Relaxed structures from a DFT study of an adatom of Ti on the S face on free-standing monolayer MoSSe (Janus 2H)

They can include metastable forms and reference structures, such as a clean host or a free molecule. Learned potentials proposed many of the starting structures, and made any amorphous part.

A slab (Mo36S36Se36Ti, charge +2, net moment 2 μB), relaxed in r2SCAN+rVV10:
109
Lattice="19.4219 0 0 -9.7109 16.8198 0 0 0 19" pbc="T T F"
Se 0.005 1.861 7.149
Se 3.238 1.865 7.13
Se 6.474 1.869 7.112
Se 9.712 1.869 7.112
Se 12.948 1.865 7.129
Se 16.182 1.861 7.148
Se -1.618 4.663 7.125
Se 1.62 4.669 7.121
Se 4.857 4.671 7.115
Se 8.092 4.672 7.112
Se 11.328 4.671 7.114
Se 14.565 4.669 7.119
Se -3.238 7.474 7.115
Se 0.002 7.474 7.115
Se 3.241 7.476 7.121
Se 6.477 7.477 7.131
Se 9.707 7.476 7.13
Se 12.944 7.475 7.119
Se -4.863 10.283 7.124
Se -1.618 10.281 7.115
Se 1.626 10.283 7.125
Se 4.863 10.279 7.149
Se 11.321 10.278 7.148
Se -6.477 13.09 7.148
Se -3.238 13.086 7.119
Se 0.003 13.086 7.12
Se 3.241 13.089 7.148
Se -4.858 15.888 7.129
Se -1.618 15.888 7.114
Se 1.623 15.888 7.13
Se 8.093 10.277 7.159
Se 6.466 13.076 7.184
Se 9.721 13.076 7.184
Se -8.092 15.885 7.159
Se 4.857 15.885 7.159
Se 8.092 15.895 7.184
Mo 3.246 0.006 8.838
Mo 6.478 0.004 8.81
Mo 9.708 0.004 8.81
Mo 12.94 0.005 8.838
Mo -1.618 2.802 8.832
Mo 1.626 2.809 8.826
Mo 4.861 2.805 8.811
Mo 8.093 2.803 8.804
Mo 11.325 2.804 8.81
Mo 14.559 2.809 8.825
Mo 0.002 5.606 8.811
Mo 3.24 5.605 8.811
Mo 6.476 5.601 8.811
Mo 9.709 5.6 8.811
Mo 12.945 5.605 8.809
Mo 16.183 5.606 8.811
Mo -4.857 8.409 8.81
Mo -1.618 8.41 8.806
Mo 1.62 8.409 8.812
Mo 4.855 8.4 8.826
Mo 8.092 8.398 8.838
Mo 11.331 8.4 8.825
Mo -6.474 11.213 8.831
Mo -3.236 11.215 8.81
Mo 0 11.216 8.811
Mo 3.238 11.214 8.833
Mo -4.846 14.021 8.825
Mo -1.618 14.02 8.809
Mo 1.61 14.021 8.825
Mo 0.023 0.009 8.866
Mo 16.164 0.01 8.866
Mo 6.477 11.188 8.866
Mo 9.709 11.187 8.866
Mo -8.072 14.031 8.866
Mo 4.836 14.03 8.865
Mo 8.094 14.016 8.853
S 3.253 1.884 10.348
S 6.481 1.873 10.333
S 9.705 1.872 10.332
S 12.933 1.883 10.347
S -1.619 4.682 10.34
S 1.623 4.682 10.339
S 4.858 4.67 10.334
S 8.093 4.664 10.333
S 11.327 4.67 10.333
S 14.562 4.682 10.338
S -3.235 7.476 10.331
S -0.002 7.477 10.331
S 3.231 7.467 10.339
S 6.469 7.454 10.349
S 9.716 7.454 10.348
S 12.955 7.466 10.338
S -4.847 10.274 10.339
S -1.619 10.277 10.331
S 1.61 10.275 10.341
S -3.225 13.082 10.338
S -0.01 13.082 10.338
S -4.834 15.892 10.347
S -1.618 15.889 10.333
S 1.599 15.892 10.348
S 0.014 1.897 10.362
S 16.171 1.898 10.361
S 8.092 10.243 10.382
S 4.837 10.253 10.362
S 11.348 10.251 10.361
S -6.44 13.079 10.36
S 3.205 13.08 10.362
S 6.451 13.068 10.38
S 9.735 13.067 10.382
S -8.062 15.903 10.381
S 4.827 15.902 10.381
S 8.093 15.912 10.382
Ti 8.092 14.014 11.888

A slab (Mo36S36Se36Ti, charge +2, net moment 2 μB), relaxed in r2SCAN+rVV10:
109
Lattice="19.4219 0 0 -9.7109 16.8198 0 0 0 19" pbc="T T F"
Se 3.234 1.867 7.338
Se 6.473 1.868 7.294
Se 9.713 1.868 7.294
Se 12.953 1.867 7.338
Se 1.616 4.669 7.338
Se 4.854 4.671 7.296
Se 8.093 4.672 7.28
Se 11.333 4.67 7.296
Se 14.571 4.669 7.338
Se -3.234 7.462 7.319
Se -0.001 7.462 7.319
Se 3.237 7.474 7.294
Se 6.475 7.475 7.28
Se 9.712 7.475 7.28
Se 12.95 7.474 7.294
Se -4.856 10.278 7.298
Se -1.618 10.273 7.3
Se 1.62 10.278 7.298
Se 4.857 10.28 7.294
Se 8.093 10.281 7.296
Se 11.33 10.28 7.294
Se -6.484 13.09 7.319
Se -3.241 13.084 7.3
Se 0.005 13.084 7.301
Se 3.248 13.09 7.319
Se 6.475 13.086 7.338
Se 9.711 13.086 7.338
Se -4.867 15.89 7.319
Se -1.618 15.886 7.298
Se 1.632 15.89 7.319
Se -0.008 1.864 7.445
Se 16.194 1.864 7.445
Se -1.618 4.644 7.389
Se -8.116 15.899 7.388
Se 4.881 15.899 7.389
Se 8.093 15.895 7.445
Mo 3.25 0.002 9.042
Mo 6.479 0.003 8.994
Mo 9.707 0.003 8.994
Mo 12.936 0.001 9.042
Mo 4.874 2.809 9.002
Mo 8.093 2.808 8.98
Mo 11.313 2.809 9.002
Mo -3.244 5.616 9.042
Mo 0.008 5.616 9.042
Mo 3.252 5.618 9.002
Mo 6.48 5.609 8.976
Mo 9.707 5.609 8.976
Mo 12.935 5.618 9.002
Mo -1.618 8.412 9.004
Mo 1.625 8.412 8.994
Mo 4.86 8.407 8.98
Mo 8.093 8.404 8.976
Mo 11.326 8.407 8.98
Mo 14.562 8.412 8.994
Mo -3.237 11.213 8.99
Mo 0.002 11.212 8.99
Mo 3.239 11.207 8.994
Mo 6.471 11.195 9.002
Mo 9.715 11.195 9.002
Mo 12.948 11.207 8.994
Mo -8.087 14.005 9.042
Mo -4.853 14.015 9.004
Mo -1.618 14.017 8.99
Mo 1.617 14.015 9.004
Mo 4.852 14.005 9.042
Mo -1.618 2.818 9.137
Mo 1.672 2.833 9.065
Mo 14.515 2.833 9.065
Mo 8.093 13.955 9.065
Mo -9.697 16.812 9.137
Mo 6.461 16.812 9.137
S 6.494 1.874 10.516
S 9.692 1.874 10.516
S 4.881 4.686 10.516
S 8.093 4.678 10.501
S 11.306 4.686 10.516
S -3.245 7.503 10.536
S 0.01 7.503 10.536
S 3.253 7.489 10.516
S 6.48 7.472 10.501
S 9.707 7.472 10.501
S 12.934 7.489 10.516
S -4.854 10.279 10.516
S -1.618 10.286 10.518
S 1.619 10.279 10.516
S 4.852 10.259 10.516
S 8.093 10.25 10.516
S 11.335 10.259 10.516
S -6.454 13.06 10.536
S -3.23 13.078 10.518
S -0.006 13.078 10.518
S 3.218 13.06 10.536
S -4.826 15.879 10.536
S -1.618 15.885 10.516
S 1.591 15.879 10.536
S 0.127 1.942 10.646
S 3.304 1.879 10.559
S 12.882 1.879 10.559
S 16.059 1.942 10.648
S -1.618 4.736 10.592
S 1.662 4.724 10.559
S 14.525 4.724 10.559
S 6.451 13.019 10.559
S 9.736 13.019 10.559
S 8.093 15.74 10.646
S -8.037 15.853 10.592
S 4.801 15.853 10.592
Ti 17.804 0.934 11.72

A slab (Mo36S36Se36Ti), relaxed in r2SCAN+rVV10:
109
Lattice="19.4219 0 0 -9.7109 16.8198 0 0 0 19" pbc="T T F"
Se 6.451 1.871 7.241
Se 9.701 1.87 7.214
Se 12.941 1.875 7.212
Se 16.151 1.858 7.177
Se -1.59 4.72 7.196
Se 8.079 4.669 7.223
Se 11.322 4.67 7.207
Se 14.566 4.668 7.207
Se -3.234 7.485 7.206
Se 0.011 7.467 7.236
Se 3.228 7.453 7.241
Se 6.466 7.464 7.223
Se 9.705 7.471 7.207
Se 12.947 7.474 7.202
Se -4.853 10.28 7.204
Se -1.613 10.279 7.209
Se 1.62 10.271 7.219
Se 4.852 10.268 7.214
Se 8.088 10.272 7.207
Se 11.329 10.278 7.202
Se -6.463 13.079 7.206
Se -3.233 13.085 7.209
Se 0.001 13.082 7.21
Se 3.236 13.076 7.209
Se 6.477 13.072 7.212
Se 9.708 13.083 7.207
Se -8.036 15.885 7.196
Se -4.857 15.898 7.236
Se -1.623 15.889 7.22
Se 1.614 15.886 7.209
Se 4.848 15.88 7.207
Se 8.066 15.86 7.177
Se 0.039 1.89 7.347
Se 4.836 4.66 7.258
Se 3.162 1.9 7.366
Se 1.609 4.59 7.366
Mo 17.722 2.82 8.849
Mo 9.686 16.74 8.849
Mo 9.713 -0.001 8.905
Mo 12.944 0 8.898
Mo 8.094 2.801 8.915
Mo 11.322 2.804 8.902
Mo 14.558 2.806 8.904
Mo -3.24 5.614 8.89
Mo 6.474 5.606 8.925
Mo 9.709 5.606 8.902
Mo 12.943 5.606 8.895
Mo -4.856 8.412 8.895
Mo -1.619 8.419 8.906
Mo 1.618 8.418 8.925
Mo 4.855 8.411 8.915
Mo 8.091 8.408 8.902
Mo 11.327 8.408 8.892
Mo -6.472 11.21 8.895
Mo -3.234 11.214 8.897
Mo 0.002 11.217 8.903
Mo 3.238 11.214 8.905
Mo 6.472 11.206 8.902
Mo 9.709 11.208 8.895
Mo -8.087 14.009 8.89
Mo -4.847 14.01 8.906
Mo -1.614 14.015 8.903
Mo 1.62 14.017 8.899
Mo 4.854 14.012 8.898
Mo 8.091 14.007 8.904
Mo -3.229 16.814 8.925
Mo 6.467 16.815 8.887
Mo 4.875 2.806 8.965
Mo -0.014 5.632 8.959
Mo 3.25 5.621 8.965
Mo -6.458 16.794 8.959
Mo 1.568 2.773 9.178
S 9.715 1.867 10.431
S 12.937 1.869 10.421
S -1.639 4.653 10.423
S 8.103 4.673 10.436
S 11.329 4.674 10.423
S 14.56 4.684 10.414
S -3.243 7.477 10.421
S 6.481 7.483 10.436
S 9.714 7.476 10.421
S 12.945 7.477 10.414
S -4.855 10.278 10.418
S -1.621 10.288 10.426
S 1.618 10.294 10.435
S 4.856 10.282 10.431
S 8.095 10.276 10.423
S 11.33 10.275 10.415
S -6.474 13.075 10.421
S -3.23 13.074 10.426
S 0.005 13.084 10.425
S 3.238 13.084 10.424
S 6.47 13.071 10.421
S 9.719 13.07 10.414
S -8.119 15.876 10.423
S -1.605 15.876 10.435
S 1.621 15.884 10.424
S 4.852 15.883 10.414
S 3.333 1.811 10.506
S 6.505 1.858 10.46
S 16.176 1.853 10.466
S 4.877 4.684 10.48
S 1.617 4.784 10.506
S -0.013 7.513 10.456
S 3.244 7.507 10.46
S -4.829 15.854 10.456
S 8.075 15.885 10.466
Ti 18.574 1.379 10.895
S 0.818 2.341 11.823

A slab (Mo36S36Se36Ti, net moment 4 μB), relaxed in r2SCAN+rVV10:
109
Lattice="19.4219 0 0 -9.7109 16.8198 0 0 0 19" pbc="T T F"
Se 0.007 1.842 7.237
Se 3.252 1.878 7.172
Se 6.481 1.871 7.17
Se 9.715 1.87 7.167
Se 12.951 1.87 7.178
Se 16.184 1.871 7.192
Se -1.617 4.656 7.197
Se 1.619 4.669 7.183
Se 4.862 4.677 7.172
Se 8.098 4.676 7.167
Se 11.333 4.675 7.172
Se 14.568 4.67 7.184
Se -3.237 7.472 7.178
Se -0.002 7.468 7.179
Se 3.237 7.476 7.171
Se 6.479 7.481 7.171
Se 9.714 7.481 7.175
Se 12.948 7.478 7.177
Se -4.858 10.28 7.179
Se -1.621 10.275 7.174
Se 1.616 10.275 7.171
Se 4.855 10.279 7.174
Se 8.097 10.286 7.187
Se 11.326 10.287 7.19
Se -6.486 13.089 7.2
Se -3.242 13.081 7.178
Se -0.003 13.078 7.169
Se 3.235 13.079 7.174
Se 6.474 13.081 7.193
Se 9.71 13.087 7.203
Se -8.099 15.897 7.228
Se -4.851 15.884 7.178
Se -1.616 15.883 7.168
Se 1.616 15.883 7.169
Se 4.85 15.883 7.185
Se 8.081 15.88 7.214
Mo 3.283 0.038 8.874
Mo 9.711 0 8.858
Mo 16.15 0.011 8.89
Mo 1.675 2.815 8.88
Mo 4.87 2.81 8.868
Mo 8.101 2.807 8.858
Mo 11.327 2.805 8.862
Mo 14.561 2.803 8.88
Mo 17.773 2.799 8.901
Mo -3.238 5.61 8.875
Mo 0.003 5.606 8.88
Mo 3.241 5.614 8.865
Mo 6.481 5.612 8.86
Mo 9.713 5.609 8.862
Mo 12.946 5.609 8.868
Mo -4.856 8.409 8.869
Mo -1.618 8.41 8.867
Mo 1.618 8.41 8.863
Mo 4.856 8.409 8.862
Mo 8.094 8.409 8.868
Mo 11.331 8.409 8.871
Mo -6.469 11.21 8.879
Mo -3.235 11.211 8.867
Mo -0.002 11.21 8.862
Mo 3.231 11.21 8.863
Mo 6.465 11.205 8.874
Mo 9.709 11.214 8.889
Mo -4.849 14.017 8.879
Mo -1.617 14.014 8.862
Mo 1.613 14.012 8.861
Mo 4.842 14.01 8.878
Mo 8.081 13.994 8.904
Mo 11.321 14 8.908
Mo -3.225 16.818 8.862
Mo 3.224 16.817 8.867
Mo 9.676 16.778 8.918
S 0.019 1.891 10.435
S 3.278 1.888 10.409
S 6.492 1.871 10.383
S 9.711 1.869 10.382
S 12.934 1.868 10.391
S 16.157 1.873 10.419
S -1.624 4.684 10.403
S 1.634 4.687 10.398
S 4.867 4.683 10.384
S 8.097 4.674 10.382
S 11.327 4.673 10.386
S 14.559 4.679 10.395
S -3.237 7.48 10.393
S 0.002 7.481 10.392
S 3.239 7.48 10.387
S 6.474 7.475 10.386
S 9.711 7.472 10.389
S 12.949 7.475 10.392
S -4.848 10.274 10.395
S -1.617 10.278 10.389
S 1.615 10.277 10.386
S 4.845 10.27 10.39
S 8.085 10.269 10.398
S 11.334 10.271 10.4
S -6.458 13.07 10.406
S -3.228 13.079 10.391
S -0.002 13.079 10.385
S 3.221 13.074 10.391
S 6.445 13.058 10.406
S 9.704 13.066 10.427
S -8.031 15.884 10.448
S -4.828 15.889 10.396
S -1.611 15.884 10.384
S 1.607 15.881 10.385
S 4.818 15.877 10.401
S 7.978 15.833 10.5
Ti 9.676 16.763 11.833

A slab (Mo36S36Se36Ti, net moment 2 μB), relaxed in r2SCAN+rVV10:
109
Lattice="19.4219 0 0 -9.7109 16.8198 0 0 0 19" pbc="T T F"
Se 6.473 1.863 7.331
Se 9.717 1.862 7.335
Se 4.853 4.67 7.323
Se 8.096 4.668 7.317
Se 11.339 4.667 7.334
Se 3.234 7.479 7.329
Se 6.474 7.476 7.316
Se 9.716 7.475 7.319
Se 12.957 7.474 7.337
Se -4.853 10.28 7.343
Se -1.619 10.276 7.346
Se 1.617 10.281 7.339
Se 4.854 10.285 7.331
Se 8.095 10.283 7.329
Se 11.334 10.282 7.336
Se -3.243 13.085 7.347
Se 0.003 13.085 7.346
Se -1.62 15.883 7.341
Se 0.008 1.883 7.425
Se 3.235 1.86 7.36
Se 12.963 1.859 7.374
Se -1.619 4.632 7.425
Se 1.613 4.679 7.358
Se 14.581 4.667 7.372
Se -3.231 7.463 7.359
Se -0.005 7.465 7.354
Se -6.485 13.093 7.358
Se 3.246 13.093 7.359
Se 6.474 13.093 7.369
Se 9.717 13.086 7.368
Se -8.145 15.905 7.434
Se -4.875 15.887 7.355
Se 1.632 15.887 7.361
Se 4.886 15.9 7.428
Se 16.206 1.851 7.477
Se 8.091 15.897 7.467
Mo 6.474 -0.001 9.031
Mo 9.706 -0.001 9.034
Mo 4.869 2.811 9.028
Mo 8.094 2.804 9.016
Mo 11.32 2.805 9.037
Mo 3.251 5.618 9.028
Mo 6.478 5.607 9.007
Mo 9.71 5.607 9.011
Mo 12.942 5.614 9.037
Mo -4.854 8.414 9.036
Mo -1.617 8.414 9.045
Mo 1.621 8.413 9.03
Mo 4.858 8.41 9.013
Mo 8.094 8.404 9.01
Mo 11.33 8.407 9.019
Mo -6.469 11.212 9.036
Mo -3.237 11.214 9.035
Mo 0 11.214 9.033
Mo 3.236 11.209 9.032
Mo 6.472 11.198 9.032
Mo 9.713 11.195 9.036
Mo -4.856 14.016 9.046
Mo -1.619 14.016 9.034
Mo 1.615 14.013 9.046
Mo 3.248 0.007 9.067
Mo -0.042 0.071 9.134
Mo -1.577 2.777 9.147
Mo 1.662 2.837 9.066
Mo 14.528 2.831 9.087
Mo -3.246 5.62 9.076
Mo 0.013 5.62 9.068
Mo 4.85 14.002 9.078
Mo 8.099 13.957 9.079
Mo 11.331 13.989 9.075
Mo 3.224 16.818 9.079
Mo 6.477 16.803 9.167
S 6.487 1.874 10.546
S 4.875 4.684 10.543
S 8.092 4.676 10.533
S 11.312 4.681 10.549
S 3.25 7.487 10.546
S 6.478 7.472 10.531
S 9.707 7.471 10.534
S 4.853 10.263 10.548
S 8.091 10.253 10.548
S 3.288 1.885 10.576
S 9.696 1.872 10.551
S 12.897 1.879 10.59
S -1.611 4.706 10.602
S 1.66 4.716 10.579
S 14.534 4.715 10.591
S -3.239 7.5 10.577
S 0.01 7.498 10.571
S 12.939 7.486 10.552
S -4.854 10.28 10.56
S -1.617 10.286 10.561
S 1.619 10.278 10.555
S 11.335 10.262 10.551
S 6.46 13.026 10.586
S 9.728 13.022 10.589
S -6.457 13.067 10.579
S -3.233 13.081 10.56
S -0.007 13.078 10.561
S 3.219 13.061 10.575
S -8.087 15.884 10.586
S -4.84 15.883 10.572
S -1.622 15.885 10.557
S 1.592 15.877 10.577
S 4.811 15.856 10.622
S 16.047 1.941 10.76
S 0.156 1.98 10.772
S 8.054 15.691 10.793
Ti 17.823 0.917 11.684

A slab (Mo36S36Se36Ti, charge +1, net moment 3 μB), relaxed in r2SCAN+rVV10:
109
Lattice="19.4219 0 0 -9.7109 16.8198 0 0 0 19" pbc="T T F"
Se 6.473 1.871 7.136
Se 9.712 1.871 7.125
Se 12.95 1.871 7.136
Se 4.857 4.669 7.136
Se 8.093 4.672 7.124
Se 11.33 4.672 7.124
Se 14.566 4.669 7.136
Se -3.237 7.473 7.127
Se 0.001 7.468 7.132
Se 3.239 7.473 7.127
Se 6.477 7.474 7.125
Se 9.712 7.475 7.124
Se 12.947 7.474 7.125
Se -4.857 10.279 7.127
Se -1.619 10.278 7.124
Se 1.62 10.278 7.124
Se 4.859 10.279 7.127
Se 8.096 10.279 7.136
Se 11.327 10.279 7.136
Se -3.242 13.085 7.132
Se 0.001 13.083 7.124
Se 3.243 13.085 7.132
Se -1.619 15.887 7.127
Se 1.62 15.887 7.127
Se 0.001 1.85 7.202
Se 3.241 1.87 7.155
Se 16.183 1.87 7.155
Se -1.619 4.663 7.151
Se 1.62 4.663 7.151
Se -6.481 13.086 7.151
Se 6.483 13.085 7.151
Se 9.712 13.079 7.155
Se -8.108 15.895 7.202
Se -4.862 15.89 7.151
Se 4.863 15.89 7.151
Se 8.109 15.894 7.202
Mo 6.483 0.001 8.828
Mo 9.711 0.002 8.817
Mo 12.94 0.001 8.828
Mo 4.865 2.808 8.839
Mo 8.097 2.806 8.82
Mo 11.326 2.806 8.82
Mo 14.558 2.808 8.839
Mo -3.242 5.613 8.828
Mo 0.001 5.609 8.837
Mo 3.244 5.613 8.828
Mo 6.479 5.608 8.82
Mo 9.712 5.606 8.816
Mo 12.944 5.608 8.82
Mo -1.619 8.41 8.818
Mo 1.62 8.41 8.818
Mo 4.858 8.408 8.817
Mo 8.094 8.405 8.82
Mo 11.329 8.405 8.82
Mo 14.565 8.408 8.817
Mo -6.471 11.205 8.828
Mo -3.236 11.211 8.818
Mo 0.001 11.213 8.814
Mo 3.237 11.211 8.818
Mo 6.472 11.204 8.828
Mo 9.712 11.203 8.839
Mo -4.853 14.015 8.837
Mo -1.617 14.017 8.818
Mo 1.618 14.016 8.818
Mo 4.854 14.015 8.837
Mo 0 -0.001 8.915
Mo 3.26 0.023 8.862
Mo 16.163 0.023 8.862
Mo 1.651 2.811 8.862
Mo 17.773 2.811 8.863
Mo 8.102 13.985 8.862
Mo 11.321 13.985 8.863
S 9.712 1.87 10.342
S 8.098 4.674 10.342
S 11.326 4.674 10.342
S -3.24 7.484 10.344
S 0.001 7.486 10.347
S 3.241 7.484 10.344
S 6.476 7.474 10.342
S 9.712 7.47 10.342
S 12.947 7.474 10.342
S -4.849 10.271 10.344
S -1.616 10.279 10.339
S 1.617 10.279 10.339
S 4.85 10.271 10.344
S -3.227 13.076 10.347
S 0.001 13.08 10.339
S 3.228 13.076 10.347
S -1.609 15.883 10.344
S 1.61 15.883 10.344
S 0 1.931 10.407
S 3.268 1.886 10.385
S 6.492 1.873 10.351
S 12.932 1.872 10.351
S 16.155 1.886 10.385
S -1.631 4.699 10.363
S 1.632 4.699 10.363
S 4.868 4.685 10.351
S 14.555 4.684 10.351
S 8.088 10.262 10.351
S 11.335 10.262 10.351
S 9.711 13.047 10.385
S -6.456 13.057 10.363
S 6.457 13.057 10.363
S -8.038 15.854 10.407
S -4.825 15.883 10.363
S 4.826 15.882 10.363
S 8.04 15.854 10.404
Ti -0.001 -0.001 11.876

A slab (Mo36S36Se36Ti, charge +1, net moment 3 μB), relaxed in r2SCAN+rVV10:
109
Lattice="19.4219 0 0 -9.7109 16.8198 0 0 0 19" pbc="T T F"
Se 3.233 1.861 7.339
Se 6.473 1.864 7.3
Se 9.714 1.864 7.3
Se 12.953 1.861 7.339
Se 1.611 4.671 7.339
Se 4.852 4.669 7.297
Se 8.093 4.67 7.282
Se 11.335 4.669 7.297
Se 14.576 4.671 7.339
Se -3.231 7.46 7.331
Se -0.004 7.46 7.331
Se 3.233 7.476 7.3
Se 6.473 7.476 7.282
Se 9.714 7.476 7.282
Se 12.954 7.476 7.3
Se -4.853 10.279 7.309
Se -1.618 10.273 7.315
Se 1.618 10.279 7.309
Se 4.853 10.283 7.3
Se 8.093 10.284 7.297
Se 11.334 10.283 7.3
Se -6.484 13.094 7.331
Se -3.241 13.084 7.315
Se 0.005 13.084 7.315
Se 3.249 13.094 7.331
Se 6.471 13.09 7.339
Se 9.716 13.09 7.339
Se -4.87 15.889 7.331
Se -1.618 15.883 7.309
Se 1.635 15.889 7.331
Se -1.618 4.635 7.406
Se -8.124 15.904 7.406
Se 4.889 15.904 7.407
Se -0.017 1.858 7.458
Se 16.203 1.858 7.458
Se 8.093 15.906 7.458
Mo 6.479 0.001 9.003
Mo 9.708 0.001 9.003
Mo 4.872 2.808 9.002
Mo 8.093 2.806 8.983
Mo 11.314 2.808 9.002
Mo 3.25 5.618 9.002
Mo 6.479 5.609 8.976
Mo 9.707 5.609 8.976
Mo 12.936 5.618 9.002
Mo -4.858 8.412 9.003
Mo -1.618 8.412 9.016
Mo 1.623 8.412 9.003
Mo 4.859 8.408 8.983
Mo 8.093 8.405 8.976
Mo 11.328 8.408 8.983
Mo -6.473 11.209 9.003
Mo -3.236 11.213 9.003
Mo 0.001 11.213 9.003
Mo 3.237 11.209 9.003
Mo 6.471 11.196 9.002
Mo 9.715 11.196 9.002
Mo -4.853 14.015 9.016
Mo -1.618 14.017 9.003
Mo 1.617 14.015 9.016
Mo 3.251 0.004 9.051
Mo 12.935 0.004 9.051
Mo 1.67 2.832 9.053
Mo 14.516 2.832 9.053
Mo 0.011 5.616 9.051
Mo 16.176 5.616 9.051
Mo 4.853 14.003 9.051
Mo 8.093 13.958 9.053
Mo 11.334 14.003 9.051
Mo -1.618 2.808 9.155
Mo -9.706 16.817 9.155
Mo 6.471 16.817 9.155
S 6.492 1.876 10.519
S 9.694 1.876 10.519
S 4.879 4.685 10.515
S 8.093 4.678 10.501
S 11.307 4.685 10.515
S -3.246 7.501 10.546
S 0.011 7.501 10.546
S 3.253 7.487 10.519
S 6.48 7.472 10.501
S 9.706 7.472 10.501
S 12.934 7.487 10.519
S -4.856 10.278 10.526
S -1.618 10.285 10.531
S 1.62 10.278 10.526
S 4.854 10.26 10.519
S 8.093 10.252 10.515
S 11.333 10.26 10.519
S -6.456 13.06 10.546
S -3.23 13.078 10.531
S -0.005 13.078 10.531
S 3.22 13.06 10.546
S -4.827 15.881 10.546
S -1.618 15.886 10.526
S 1.592 15.881 10.546
S 3.299 1.886 10.56
S 12.887 1.886 10.56
S -1.618 4.73 10.601
S 1.665 4.716 10.56
S 14.522 4.716 10.56
S 6.459 13.02 10.56
S 9.728 13.02 10.56
S -8.041 15.856 10.601
S 4.806 15.856 10.6
S 0.148 1.954 10.702
S 16.038 1.954 10.702
S 8.093 15.714 10.702
Ti 17.804 0.934 11.718

A slab (Mo36S36Se36Ti, charge +1, net moment 1 μB), relaxed in r2SCAN+rVV10:
109
Lattice="19.4219 0 0 -9.7109 16.8198 0 0 0 19" pbc="T T F"
Se 9.712 1.87 7.145
Se 8.094 4.671 7.144
Se 11.33 4.671 7.144
Se -3.238 7.475 7.147
Se 3.239 7.475 7.147
Se 6.476 7.473 7.145
Se 9.712 7.473 7.144
Se 12.947 7.473 7.145
Se -4.856 10.278 7.147
Se -1.619 10.279 7.143
Se 1.62 10.279 7.143
Se 4.857 10.278 7.147
Se 0 13.084 7.144
Se -1.619 15.887 7.149
Se 1.62 15.887 7.149
Se 0.002 1.87 7.214
Se 3.242 1.871 7.177
Se 6.474 1.87 7.159
Se 12.95 1.87 7.159
Se 16.182 1.871 7.176
Se -1.621 4.668 7.173
Se 1.623 4.669 7.173
Se 4.858 4.67 7.158
Se 14.566 4.67 7.158
Se 0.001 7.472 7.151
Se 8.095 10.276 7.158
Se 11.329 10.276 7.158
Se -6.479 13.082 7.173
Se -3.241 13.085 7.153
Se 3.242 13.085 7.152
Se 6.48 13.081 7.173
Se 9.711 13.072 7.176
Se -8.1 15.886 7.221
Se -4.861 15.891 7.175
Se 4.862 15.89 7.175
Se 8.101 15.885 7.22
Mo 9.712 0.003 8.839
Mo 8.099 2.806 8.841
Mo 11.325 2.806 8.84
Mo -3.243 5.618 8.849
Mo 3.244 5.618 8.849
Mo 6.481 5.608 8.84
Mo 9.712 5.606 8.836
Mo 12.943 5.608 8.84
Mo -1.619 8.412 8.837
Mo 1.62 8.412 8.837
Mo 4.858 8.408 8.837
Mo 8.094 8.402 8.84
Mo 11.33 8.402 8.84
Mo 14.565 8.408 8.837
Mo -6.467 11.203 8.85
Mo -3.235 11.211 8.838
Mo 0.001 11.214 8.834
Mo 3.236 11.211 8.838
Mo 6.468 11.202 8.849
Mo -1.616 14.016 8.839
Mo 1.617 14.016 8.838
Mo -0.001 0.015 8.915
Mo 3.267 0.028 8.887
Mo 6.485 0 8.851
Mo 12.938 0 8.851
Mo 16.157 0.027 8.886
Mo 1.658 2.819 8.885
Mo 4.864 2.808 8.862
Mo 14.56 2.808 8.862
Mo 17.767 2.818 8.885
Mo 0.001 5.615 8.857
Mo 9.712 11.199 8.861
Mo -4.85 14.012 8.859
Mo 4.851 14.012 8.858
Mo 8.102 13.967 8.885
Mo 11.32 13.967 8.886
S 0.001 1.927 10.405
S 3.271 1.89 10.407
S 6.494 1.873 10.372
S 9.712 1.87 10.363
S 12.93 1.873 10.372
S 16.153 1.889 10.406
S -1.632 4.706 10.382
S 1.633 4.706 10.382
S 4.869 4.688 10.371
S 8.098 4.674 10.362
S 11.325 4.674 10.362
S 14.554 4.687 10.371
S -3.239 7.487 10.364
S 0.001 7.49 10.366
S 3.241 7.487 10.364
S 6.476 7.474 10.362
S 9.712 7.469 10.361
S 12.947 7.473 10.362
S -4.847 10.27 10.365
S -1.616 10.28 10.359
S 1.617 10.28 10.359
S 4.848 10.27 10.365
S 8.085 10.257 10.371
S 11.337 10.257 10.371
S 9.711 13.035 10.407
S -6.453 13.053 10.385
S -3.224 13.074 10.367
S 0.001 13.079 10.359
S 3.226 13.074 10.367
S 6.454 13.052 10.384
S -8.049 15.856 10.411
S -4.823 15.881 10.384
S -1.607 15.882 10.365
S 1.609 15.882 10.365
S 4.825 15.881 10.383
S 8.05 15.856 10.407
Ti 0 0.007 11.857
